Relaxed structures: Hf3Si2 on CdS(0001)

The contact is strained to fit the semiconductor's face, in one or more orientations, and the learned potential PET-MAD chose the terminations. DFT then relaxed each cell, with the semiconductor's middle held.

A periodic cell with two interfaces (Cd35Hf33S42Si17), relaxed in r2SCAN:
127
Lattice="0 7.2232 0 -10.4259 -3.6116 0 1.332 0.8659 37.9724" pbc="T T T"
S -6.255 -1.204 1.277
S -8.341 2.408 1.277
S -4.17 2.408 1.277
S 0 2.408 1.277
S -2.085 6.019 1.277
Cd -8.341 0 2.111
Cd -4.17 0 2.111
Cd -6.255 3.612 2.111
Cd -2.085 3.612 2.111
Cd 0 7.223 2.111
S -8.341 0 4.666
S -4.17 0 4.666
S -6.255 3.612 4.666
S -2.085 3.612 4.666
S 0 7.223 4.666
Cd -6.255 -1.204 5.5
Cd -8.341 2.408 5.5
Cd -4.17 2.408 5.5
Cd 0 2.408 5.5
Cd -2.085 6.019 5.5
S -6.099 -1.068 8.049
S -0.157 2.282 8.01
S -4.134 2.57 8.049
S -8.371 2.276 8.059
S -2.022 5.94 8.083
Cd -8.457 -0.166 8.633
Cd -3.953 0.148 8.713
Cd -6.292 3.639 8.794
Cd 0.032 7.155 9.115
Cd -2.051 3.618 9.226
S -8.091 -2.359 10.335
S -4.34 4.692 11.246
Hf -6.322 -0.81 11.283
S -4.36 0.98 11.264
S -0.85 2.9 11.532
S -0.807 6.498 11.539
S -7.905 0.962 12.367
Si -8.036 -2.627 12.482
Hf -3.021 -0.784 12.733
Hf -3.081 2.867 12.688
Hf -0.274 1.038 13.377
Hf -0.303 4.656 13.354
Hf -5.524 1.014 13.595
Hf -5.552 4.661 13.573
Hf -8.08 -0.751 14.324
Hf -8.03 2.769 14.314
Si -2.839 1.048 14.649
Si -2.825 4.626 14.658
Hf -1.075 6.446 15.849
Si -9.388 -2.607 15.927
Hf -4.637 -0.78 15.931
Si -9.397 1.024 15.94
Hf -4.673 2.824 15.901
Hf -1.044 2.827 15.859
Si -6.785 1.016 16.008
Si -6.804 4.643 15.983
Si -2.85 1.029 17.125
Si -2.857 4.627 17.127
Hf -8.094 2.827 17.647
Hf -8.104 -0.791 17.653
Hf -5.494 1.015 18.398
Hf -0.244 1.018 18.372
Hf -5.489 4.636 18.394
Hf -0.242 4.644 18.371
Hf -2.863 -0.783 19.118
Hf -2.861 2.823 19.12
Si -8.077 1.022 19.686
Si -8.084 4.631 19.681
Si -4.194 1.018 20.783
Si -1.529 1.022 20.777
Si -4.187 4.625 20.769
Si -1.539 4.641 20.764
Hf -6.292 -0.782 20.912
Hf -6.285 2.829 20.91
Hf 0.552 2.828 20.908
Hf 0.56 6.439 20.906
Si -8.082 1.031 22.21
Si -8.084 4.64 22.206
Hf -2.86 2.814 22.33
Hf -2.864 6.442 22.345
Hf -5.409 1.036 23.337
Hf -0.322 1.038 23.335
Hf -5.44 4.637 23.303
Hf -0.291 4.635 23.304
S -2.865 4.598 24.068
Hf -8.094 -0.776 24.204
S -2.867 1.002 24.2
Hf -8.065 2.847 24.203
S -5.731 -0.771 25.145
S -0.005 6.451 25.144
S -0.023 2.849 25.182
S -5.703 2.857 25.176
Cd -8.44 -2.59 26.628
Cd -2.847 -0.008 26.616
Cd -7.705 1.039 26.624
Cd -4.322 4.687 26.623
Cd -1.389 4.672 26.628
S -2.844 0.905 29.018
S -9.123 -2.756 29.108
S -6.991 0.853 29.099
S -4.974 4.46 29.106
S -0.717 4.462 29.108
Cd -9.054 -0.362 29.93
Cd -4.899 -0.343 29.914
Cd -7.06 3.244 29.931
Cd -2.845 3.313 29.919
Cd -0.79 6.881 29.915
S -9.094 -0.338 32.472
S -4.923 -0.338 32.472
S -7.009 3.274 32.472
S -2.838 3.274 32.472
S -0.753 6.885 32.472
Cd -9.094 -2.746 33.306
Cd -7.009 0.866 33.306
Cd -2.838 0.866 33.306
Cd -4.923 4.477 33.306
Cd -0.753 4.477 33.306
S -9.094 -2.746 35.861
S -7.009 0.866 35.861
S -2.838 0.866 35.861
S -4.923 4.477 35.861
S -0.753 4.477 35.861
Cd -9.094 -0.338 36.695
Cd -4.923 -0.338 36.695
Cd -7.009 3.274 36.695
Cd -2.838 3.274 36.695
Cd -0.753 6.885 36.695
